Relaxed structures: P63/mcm Ti5Si3(0001) on Pm-3n Nb3Sn(111)

1 cell of Ti5Si3(0001) on 1 of Nb3Sn(111), with [11-20] along [10-1]; the film is strained by +0.6% and +0.6% in the plane and −0.2% along its normal. The learned potential PET-MAD placed the film on the substrate, for up to three pairs of terminations. DFT then relaxed up to 6 Å on each side of the interface, with the rest of the substrate held and the rest of the film rigid, and the same atoms of each slab alone.

The interface (24 Nb, 15 Si, 8 Sn and 25 Ti atoms), relaxed in r2SCAN+rVV10:
72
Lattice="7.4828 0 0 -3.7414 6.4803 0 0 0 38.4" pbc="T T F"
Sn -0.005 4.327 7.05
Nb 1.738 0.081 7.953
Nb 6.551 1.468 7.955
Nb 2.94 4.937 7.953
Sn 3.743 2.16 8.531
Nb 0.867 2.643 9.298
Nb -1.893 4.412 9.302
Nb 1.026 5.912 9.296
Sn 0.002 0.001 10.241
Nb 2.824 0.535 10.816
Nb 5.608 2.176 10.817
Nb 2.795 3.769 10.819
Sn 0.001 4.32 11.618
Nb 5.612 0 12.394
Nb 0.935 1.62 12.394
Nb -2.806 4.86 12.394
Sn 3.741 2.16 13.157
Nb -0.948 2.673 13.919
Nb 1.9 4.322 13.919
Nb -0.942 5.948 13.913
Sn -3.716 6.47 14.66
Nb 4.761 0.497 15.375
Nb 1.773 2.139 15.418
Nb 4.661 3.825 15.385
Sn -0.061 4.389 16.18
Nb 6.555 1.578 16.983
Nb 2.848 4.906 16.991
Nb -1.93 6.465 17.135
Sn 3.724 2.07 17.438
Nb 1.057 2.723 18.192
Nb -2.153 4.126 18.469
Nb 0.951 6.033 18.504
Ti 0.218 0.181 19.714
Si 5.736 1.839 19.74
Si 2.635 4.412 19.798
Si -1.122 5.826 20.072
Ti 2.962 1.843 20.163
Ti 0.216 3.501 20.348
Ti 4.897 3.987 21.189
Ti 1.177 6.247 21.214
Ti 2.088 0.312 22.55
Ti -0.711 1.919 22.545
Ti 2.104 3.563 22.545
Si 3.454 5.855 22.452
Si 4.092 1.907 22.574
Si -0.33 4.499 22.616
Ti 4.875 4.09 23.802
Ti 1.192 6.247 23.804
Ti 0.227 0.319 25.09
Ti 3.021 1.923 25.092
Si 5.704 1.926 25.09
Ti 0.236 3.538 25.09
Si 2.632 4.474 25.09
Si -1.111 5.86 25.091
Ti 4.902 4.086 26.366
Ti 1.16 6.247 26.366
Ti 2.096 0.307 27.638
Ti -0.71 1.928 27.637
Si 4.096 1.927 27.598
Ti 2.096 3.549 27.639
Si -0.307 4.469 27.596
Si 3.435 5.867 27.595
Ti 4.902 4.088 28.938
Ti 1.162 6.245 28.938
Ti 0.233 0.314 30.01
Ti 3.022 1.929 30.012
Ti 0.235 3.535 30.011
Si -1.104 5.85 30.249
Si 5.696 1.924 30.25
Si 2.638 4.482 30.256
Ti 4.907 4.08 31.419
Ti 1.157 6.245 31.419

The strained slab of P63/mcm Ti5Si3(0001) alone (15 Si and 25 Ti atoms), relaxed in r2SCAN+rVV10:
40
Lattice="7.4828 0 0 -3.7414 6.4803 0 0 0 25.6" pbc="T T F"
Si 5.719 1.881 7.052
Si 2.55 4.371 7.053
Si -1.19 5.87 7.053
Ti 0.155 0.222 7.225
Ti 3.03 1.881 7.226
Ti 0.153 3.542 7.225
Ti 4.854 4.041 8.157
Ti 1.114 6.201 8.157
Ti 2.042 0.272 9.613
Ti -0.746 1.881 9.612
Si 4.079 1.881 9.606
Ti 2.042 3.491 9.613
Si -0.37 4.45 9.605
Si 3.372 5.794 9.604
Ti 4.854 4.042 10.862
Ti 1.113 6.201 10.862
Ti 0.179 0.274 12.147
Ti 2.973 1.878 12.149
Si 5.657 1.881 12.147
Ti 0.188 3.492 12.146
Si 2.584 4.429 12.146
Si -1.159 5.814 12.148
Ti 4.855 4.04 13.423
Ti 1.112 6.201 13.423
Ti 2.048 0.262 14.695
Ti -0.757 1.883 14.694
Si 4.049 1.881 14.655
Ti 2.049 3.504 14.696
Si -0.355 4.424 14.653
Si 3.388 5.822 14.652
Ti 4.854 4.043 15.995
Ti 1.114 6.2 15.995
Ti 0.186 0.269 17.067
Ti 2.974 1.883 17.068
Ti 0.188 3.49 17.068
Si 5.649 1.879 17.307
Si 2.59 4.437 17.313
Si -1.152 5.805 17.306
Ti 4.86 4.034 18.476
Ti 1.109 6.2 18.476

The interface (24 Nb, 15 Si, 8 Sn and 25 Ti atoms), relaxed in r2SCAN+rVV10:
72
Lattice="7.4828 0 0 -3.7414 6.4803 0 0 0 38.4" pbc="T T F"
Sn -0.005 4.327 6.822
Nb 1.738 0.081 7.725
Nb 6.551 1.468 7.728
Nb 2.94 4.937 7.726
Sn 3.743 2.16 8.304
Nb 0.867 2.643 9.071
Nb -1.893 4.412 9.074
Nb 1.026 5.912 9.069
Sn 0.002 0.001 10.014
Nb 2.824 0.535 10.588
Nb 5.608 2.176 10.589
Nb 2.795 3.769 10.592
Sn 0.001 4.32 11.391
Nb 5.612 0 12.166
Nb 0.935 1.62 12.166
Nb -2.806 4.86 12.166
Sn 3.741 2.16 12.93
Nb -0.964 2.691 13.676
Nb 1.894 4.299 13.672
Nb -0.926 5.972 13.673
Sn 0.001 0 14.449
Nb 4.687 0.561 15.225
Nb 1.884 2.147 15.224
Nb 4.66 3.783 15.219
Sn 0.003 4.324 15.841
Nb -0.919 1.627 16.765
Nb 2.801 4.869 16.77
Nb -1.868 6.474 16.762
Sn 3.747 2.163 17.676
Nb 0.923 2.828 18.124
Nb -1.754 4.279 18.122
Nb 0.842 5.867 18.125
Ti 0.004 0.006 18.929
Ti 2.808 0.53 20.112
Ti 5.633 2.168 20.111
Ti 2.803 3.797 20.109
Si 0.794 2.054 20.481
Si -2.354 4.78 20.48
Si 1.58 6.142 20.482
Ti 0.006 4.325 21.216
Ti 0.007 0.005 21.617
Si -0.773 2.215 22.71
Si 2.223 4.706 22.709
Si -1.432 6.055 22.71
Ti 4.683 0.583 22.818
Ti 1.909 2.146 22.819
Ti 4.651 3.769 22.818
Ti 0.006 4.325 24.005
Ti 0.006 0.006 24.053
Ti 2.822 0.553 25.313
Si 0.807 2.165 25.315
Ti 5.605 2.17 25.313
Ti 2.814 3.775 25.315
Si -2.265 4.713 25.313
Si 1.475 6.1 25.313
Ti 0.005 0.005 26.588
Ti 0.006 4.325 26.584
Si -0.795 2.187 27.83
Si 2.258 4.702 27.831
Si -1.445 6.09 27.83
Ti 4.689 0.549 27.855
Ti 1.877 2.16 27.857
Ti 4.679 3.79 27.856
Ti 0.006 0.007 29.119
Ti 0.004 4.324 29.275
Ti 2.811 0.583 30.212
Ti 5.58 2.152 30.21
Ti 2.843 3.768 30.213
Si 0.797 2.144 30.439
Si -2.28 4.733 30.44
Si 1.497 6.105 30.436
Ti -0.001 0.006 31.589

The strained slab of P63/mcm Ti5Si3(0001) alone (15 Si and 25 Ti atoms), relaxed in r2SCAN+rVV10:
40
Lattice="7.4828 0 0 -3.7414 6.4803 0 0 0 25.6" pbc="T T F"
Ti 0.006 0.012 6.506
Si 0.838 2.163 7.627
Si -2.288 4.697 7.628
Si 1.469 6.137 7.626
Ti 2.786 0.531 7.896
Ti 5.649 2.16 7.895
Ti 2.807 3.826 7.898
Ti 0.007 4.332 8.811
Ti 0.005 0.012 8.968
Ti 4.689 0.552 10.232
Ti 1.873 2.166 10.234
Ti 4.679 3.798 10.234
Si -0.787 2.192 10.284
Si 2.255 4.716 10.285
Si -1.452 6.088 10.283
Ti 0.006 0.012 11.513
Ti 0.005 4.331 11.525
Ti 2.821 0.559 12.802
Si 0.806 2.171 12.803
Ti 5.605 2.176 12.801
Ti 2.814 3.781 12.803
Si -2.265 4.719 12.801
Si 1.475 6.106 12.802
Ti 0.004 0.011 14.076
Ti 0.006 4.331 14.072
Ti 4.688 0.555 15.344
Si -0.795 2.193 15.318
Ti 1.877 2.166 15.345
Ti 4.679 3.796 15.344
Si 2.258 4.708 15.32
Si -1.445 6.096 15.318
Ti 0.006 0.013 16.607
Ti 0.003 4.33 16.764
Ti 2.81 0.589 17.7
Ti 5.58 2.158 17.699
Ti 2.842 3.774 17.701
Si 0.797 2.15 17.928
Si -2.281 4.739 17.928
Si 1.497 6.111 17.924
Ti -0.001 0.012 19.078

The interface (24 Nb, 15 Si, 8 Sn and 25 Ti atoms), relaxed in r2SCAN+rVV10:
72
Lattice="7.4828 0 0 -3.7414 6.4803 0 0 0 38.4" pbc="T T F"
Sn -0.005 4.327 7.247
Nb 1.738 0.081 8.15
Nb 6.551 1.468 8.153
Nb 2.94 4.937 8.151
Sn 3.743 2.16 8.729
Nb 0.867 2.643 9.496
Nb -1.893 4.412 9.499
Nb 1.026 5.912 9.494
Sn 0.002 0.001 10.439
Nb 2.824 0.535 11.013
Nb 5.608 2.176 11.014
Nb 2.795 3.769 11.017
Sn 0.001 4.32 11.816
Nb 5.612 0 12.591
Nb 0.935 1.62 12.591
Nb -2.806 4.86 12.591
Sn 3.741 2.16 13.355
Nb -0.955 2.69 14.113
Nb 1.89 4.299 14.097
Nb -0.929 5.984 14.084
Sn -3.719 6.457 14.846
Nb 4.682 0.522 15.607
Nb 1.887 2.12 15.64
Nb 4.649 3.788 15.672
Sn -0.035 4.395 16.305
Nb -0.895 1.724 16.973
Nb 2.745 4.9 17.187
Nb -2.035 6.44 17.312
Sn 3.826 2.06 17.949
Nb 1.038 2.801 18.483
Nb -1.742 4.179 18.689
Nb 0.694 5.804 18.754
Ti 6.437 1.456 19.674
Ti 2.918 4.036 19.819
Ti 3.7 1.095 20.992
Si 1.3 2.037 21.018
Ti -2.746 5.929 21.015
Si 5.088 3.369 21.135
Ti 0.003 4.298 21.145
Si 1.955 5.965 21.168
Ti -0.923 1.611 22.342
Ti 2.796 3.773 22.355
Ti 1.876 1.07 23.567
Si 4.282 1.983 23.59
Si 0.536 3.376 23.645
Ti -1.861 4.302 23.631
Ti 0.929 5.921 23.636
Si 3.621 5.929 23.6
Ti 6.55 1.597 24.884
Ti 2.819 3.758 24.879
Ti 3.739 1.052 26.157
Si 1.341 1.985 26.157
Si 5.084 3.374 26.155
Ti 0.004 4.313 26.155
Ti -2.788 5.914 26.155
Si 2.013 5.92 26.155
Ti 6.553 1.6 27.435
Ti 2.813 3.758 27.435
Ti 1.885 1.048 28.661
Si 4.288 1.995 28.701
Si 0.547 3.363 28.698
Ti -1.855 4.311 28.66
Ti 0.928 5.919 28.663
Si 3.604 5.92 28.697
Ti 6.555 1.599 30.119
Ti 2.811 3.761 30.12
Ti 3.729 1.025 31.079
Ti -0.014 4.341 31.074
Ti -2.753 5.923 31.074
Si 1.361 1.957 31.173
Si 5.101 3.405 31.172
Si 1.979 5.92 31.175

The strained slab of P63/mcm Ti5Si3(0001) alone (15 Si and 25 Ti atoms), relaxed in r2SCAN+rVV10:
40
Lattice="7.4828 0 0 -3.7414 6.4803 0 0 0 25.6" pbc="T T F"
Ti -0.906 1.626 7.107
Ti 2.837 3.783 7.107
Si 1.375 1.996 8.243
Si 5.116 3.413 8.244
Si 2.018 5.945 8.24
Ti 3.8 1.133 8.53
Ti 0.058 4.275 8.53
Ti -2.833 5.944 8.531
Ti -0.904 1.625 9.591
Ti 2.837 3.786 9.591
Ti 1.898 1.093 10.885
Si 4.304 2.007 10.948
Si 0.563 3.404 10.949
Ti -1.844 4.319 10.885
Ti 0.975 5.946 10.884
Si 3.644 5.946 10.95
Ti -0.904 1.627 12.173
Ti 2.837 3.785 12.173
Ti 3.765 1.079 13.458
Si 1.366 2.012 13.458
Si 5.109 3.401 13.456
Ti 0.029 4.34 13.456
Ti -2.763 5.941 13.456
Si 2.038 5.947 13.456
Ti -0.904 1.627 14.736
Ti 2.838 3.785 14.736
Ti 1.91 1.075 15.962
Si 4.314 2.022 16.001
Si 0.573 3.39 15.998
Ti -1.83 4.338 15.96
Ti 0.953 5.946 15.964
Si 3.629 5.947 15.998
Ti -0.903 1.627 17.42
Ti 2.836 3.788 17.421
Ti 3.755 1.052 18.38
Ti 0.011 4.368 18.375
Ti -2.728 5.95 18.374
Si 1.386 1.984 18.474
Si 5.126 3.432 18.472
Si 2.005 5.947 18.475
